Relaxed structures from a DFT study of SiBr adsorbed on Si-terminated NbSi2(10-12)

They can include metastable forms and reference structures, such as a clean host or a free molecule. Learned potentials proposed many of the starting structures, and made any amorphous part.

A slab (BrNb27Si61), relaxed in rev-vdW-DF2 with the first 45 atoms held:
89
Lattice="14.3393 0 0 -4.658 10.7008 0 0 0 25" pbc="T T F"
Si 10.837 1.617 6
Si 6.56 2.243 6.037
Si -0.275 5.184 6
Si 9.787 5.81 6.037
Si 2.952 8.751 6
Si -1.325 9.377 6.037
Si 13.782 0.504 6.487
Si 2.67 4.071 6.487
Si 5.897 7.638 6.487
Nb 8.364 0.541 6.881
Si 4.105 1.081 6.863
Nb 11.592 4.108 6.881
Si 7.332 4.648 6.863
Nb 0.479 7.674 6.881
Si 10.559 8.215 6.863
Nb 0.284 2.986 7.313
Nb 3.511 6.553 7.313
Nb 6.738 10.12 7.313
Nb 1.702 0.082 7.744
Nb 4.929 3.648 7.744
Nb 8.156 7.215 7.744
Si 9.119 3.031 7.763
Si -1.993 6.598 7.763
Si 1.234 10.165 7.763
Si 12.238 1.901 8.138
Si 1.126 5.468 8.138
Si 4.353 9.035 8.138
Si 6.803 2.023 8.588
Si 2.526 2.649 8.626
Si 10.03 5.59 8.588
Si 5.753 6.216 8.626
Si -1.082 9.157 8.588
Si 8.981 9.783 8.626
Si 9.748 0.911 9.076
Si -1.364 4.478 9.076
Si 1.863 8.045 9.076
Nb 4.331 0.947 9.47
Si 0.071 1.487 9.451
Nb 7.558 4.514 9.47
Si 3.298 5.054 9.451
Nb 10.785 8.081 9.47
Si 6.525 8.621 9.451
Nb 10.589 3.393 9.901
Nb -0.523 6.96 9.901
Nb 2.704 10.526 9.901
Nb 12.016 0.489 10.341
Si 5.082 3.425 10.318
Nb 0.894 4.056 10.309
Si 8.307 6.995 10.324
Nb 4.111 7.625 10.304
Si -2.78 10.572 10.316
Si 8.222 2.305 10.712
Si 11.465 5.862 10.702
Si 0.339 9.436 10.712
Si 12.821 3.069 11.187
Si 5.957 6.002 11.234
Si 1.723 6.629 11.174
Si 9.242 9.581 11.176
Si 4.95 10.207 11.182
Si 2.732 2.432 11.257
Si 5.709 1.331 11.706
Si 8.932 4.897 11.707
Si -2.173 8.432 11.713
Nb 0.313 1.411 12.03
Nb 3.534 4.949 12.042
Nb 6.787 8.52 12.057
Si 10.426 1.918 12.225
Si -0.647 5.475 12.215
Si 2.586 9.035 12.21
Nb 3.369 0.197 12.413
Nb 6.571 3.772 12.399
Nb 9.783 7.353 12.414
Nb 7.964 0.885 12.864
Si 1.144 3.82 12.945
Nb 11.187 4.465 12.865
Si 4.417 7.356 12.94
Nb 0.073 8.021 12.867
Si 12.282 0.373 12.968
Si 4.188 2.626 13.219
Si 7.382 6.152 13.227
Si -3.63 9.834 13.198
Si 12.893 2.72 13.615
Si 8.908 3.304 13.612
Si 1.706 6.186 13.575
Si -2.194 6.846 13.608
Si 4.924 9.737 13.585
Si 1.038 10.421 13.591
Si 8.571 9.108 14.011
Br 8.096 8.984 16.209

A slab (BrNb27Si61), relaxed in rev-vdW-DF2 with the first 45 atoms held:
89
Lattice="14.3393 0 0 -4.658 10.7008 0 0 0 25" pbc="T T F"
Si 10.837 1.617 6
Si 6.56 2.243 6.037
Si -0.275 5.184 6
Si 9.787 5.81 6.037
Si 2.952 8.751 6
Si -1.325 9.377 6.037
Si 13.782 0.504 6.487
Si 2.67 4.071 6.487
Si 5.897 7.638 6.487
Nb 8.364 0.541 6.881
Si 4.105 1.081 6.863
Nb 11.592 4.108 6.881
Si 7.332 4.648 6.863
Nb 0.479 7.674 6.881
Si 10.559 8.215 6.863
Nb 0.284 2.986 7.313
Nb 3.511 6.553 7.313
Nb 6.738 10.12 7.313
Nb 1.702 0.082 7.744
Nb 4.929 3.648 7.744
Nb 8.156 7.215 7.744
Si 9.119 3.031 7.763
Si -1.993 6.598 7.763
Si 1.234 10.165 7.763
Si 12.238 1.901 8.138
Si 1.126 5.468 8.138
Si 4.353 9.035 8.138
Si 6.803 2.023 8.588
Si 2.526 2.649 8.626
Si 10.03 5.59 8.588
Si 5.753 6.216 8.626
Si -1.082 9.157 8.588
Si 8.981 9.783 8.626
Si 9.748 0.911 9.076
Si -1.364 4.478 9.076
Si 1.863 8.045 9.076
Nb 4.331 0.947 9.47
Si 0.071 1.487 9.451
Nb 7.558 4.514 9.47
Si 3.298 5.054 9.451
Nb 10.785 8.081 9.47
Si 6.525 8.621 9.451
Nb 10.589 3.393 9.901
Nb -0.523 6.96 9.901
Nb 2.704 10.526 9.901
Nb 12.006 0.486 10.303
Si 5.079 3.423 10.325
Nb 0.894 4.061 10.311
Si 8.31 7 10.324
Nb 4.117 7.635 10.309
Si -2.796 10.558 10.32
Si 8.218 2.291 10.708
Si 11.447 5.872 10.716
Si 0.332 9.44 10.711
Si 12.848 3.039 11.152
Si 5.938 5.991 11.218
Si 1.723 6.633 11.175
Si 4.945 10.199 11.181
Si 2.724 2.429 11.252
Si 9.18 9.569 11.261
Si 8.943 4.882 11.634
Si 5.709 1.333 11.713
Si -2.181 8.452 11.713
Nb 0.314 1.373 12.046
Nb 3.535 4.952 12.038
Nb 6.758 8.52 12.026
Si 10.495 1.897 12.222
Si -0.653 5.457 12.195
Si 2.569 9.036 12.214
Nb 3.362 0.201 12.406
Nb 6.584 3.791 12.41
Nb 9.808 7.317 12.44
Nb 7.964 0.88 12.869
Si 1.153 3.817 12.946
Nb 11.197 4.463 12.864
Nb 0.083 8.021 12.865
Si 12.282 0.215 12.953
Si 4.356 7.369 12.951
Si 4.188 2.643 13.207
Si 7.439 6.283 13.204
Si -3.672 9.763 13.214
Si 12.863 2.643 13.56
Si 8.878 3.255 13.559
Si 1.719 6.189 13.579
Si -2.147 6.867 13.632
Si 4.915 9.729 13.583
Si 1.039 10.431 13.611
Si 9.349 5.528 14.469
Br 9.442 5.829 16.695
